Relaxed point defects in SrBa2Fe2O6 (I4/mmm)

Each is one defect in a periodic cell, named by the atoms that it adds and removes. Nearby atoms may have rearranged, and its site needn't be the most stable one. Unless it was free, the lattice is the bulk crystal's, which may come from another functional.

One interstitial O atom (Ba8Fe8O25Sr4, net moment 0.9 μB), relaxed in r2SCAN+U with the lattice free:
45
Lattice="1.9802 1.9919 -10.4223 5.9373 -1.99 10.422 1.9782 -5.973 -10.4221" pbc="T T T"
Fe 3.968 -3.984 -18.925
O 3.96 -3.989 -16.954
Ba 3.964 -3.979 -14.184
O 5.947 -4.022 -12.078
O 3.969 -1.993 -12.083
Sr 3.91 -4.038 -10.418
O 3.964 -1.993 -8.765
O 4.042 -5.973 -8.663
O 7.852 -5.979 -8.666
O 5.947 -3.99 -8.747
O 1.99 -3.917 -8.653
O 1.983 -0.069 -8.654
Fe 5.947 -5.975 -8.36
Fe 1.988 -1.993 -8.363
Fe 5.948 -1.992 -8.408
Ba 3.959 -3.992 -6.686
Ba 7.935 -3.99 -6.694
Ba 3.961 0.007 -6.693
O 5.957 -1.987 -6.497
O 5.956 -5.981 -6.444
O 1.979 -1.987 -6.447
O 7.928 -3.984 -3.962
O 3.968 0.001 -3.984
O 3.966 -3.985 -3.902
Ba 5.951 -1.997 -3.753
Ba 5.949 -5.968 -3.741
Ba 1.986 -1.999 -3.742
Fe 7.928 -3.983 -2.058
Fe 3.968 0 -2.089
Fe 3.967 -3.985 -2.002
O 7.928 -5.835 -1.777
O 7.927 -2.13 -1.778
O 1.957 0.001 -1.842
O 5.981 -0.002 -1.842
O 5.947 -3.983 -1.663
O 3.968 -1.953 -1.658
Sr 6.005 -6.03 0.006
Sr 1.931 -1.937 0.007
Sr 6.005 -1.937 0.001
O 5.951 -3.98 1.655
O 3.974 -1.986 1.674
Ba 5.957 -1.982 3.73
O 5.948 -1.992 6.658
Fe 5.948 -1.992 8.527
O 5.948 -1.992 10.319
